Relaxed structures: MgTe/InSb on MgTe(110)

Each layer is strained to the substrate's lattice, and an alloy is one quasirandom cell.

Bulk MgTe, strained in its (110) plane (MgTe), relaxed in r2SCAN+rVV10:
{"group": "F-43m", "cell": {"a": 6.452}, "sites": [["Mg", "4a", 0, 0, 0], ["Te", "4d", 0.25, 0.25, 0.75]]}

A superlattice of the two layers (8 In, 8 Mg, 8 Sb and 8 Te atoms), relaxed in r2SCAN:
32
Lattice="4.5622 0 0 0 6.452 0 0 0 36.8623" pbc="T T T"
Te 2.281 4.783 1.178
Mg 0 6.402 1.172
Mg 2.281 3.139 3.443
Te 0 1.541 3.464
Te 2.281 4.773 5.706
Mg 0 6.38 5.731
Te 0 1.554 7.996
Mg 2.281 3.162 7.982
Te 2.281 4.779 10.253
Mg 0 6.388 10.266
Te 0 1.547 12.543
Mg 2.281 3.154 12.518
Te 2.281 4.767 14.785
Mg 0 6.365 14.806
Te 0 1.557 17.071
Mg 2.281 3.176 17.077
Sb 2.281 4.827 19.322
In 0 6.434 19.512
Sb 0 1.706 21.733
In 2.281 3.352 21.712
In 0 0.098 24.053
Sb 2.281 4.911 24.061
Sb 0 1.684 26.388
In 2.281 3.321 26.392
In 0 0.095 28.719
Sb 2.281 4.91 28.724
Sb 0 1.685 31.05
In 2.281 3.324 31.058
In 0 0.126 33.399
Sb 2.281 4.932 33.378
In 2.281 3.208 35.599
Sb 0 1.601 35.789
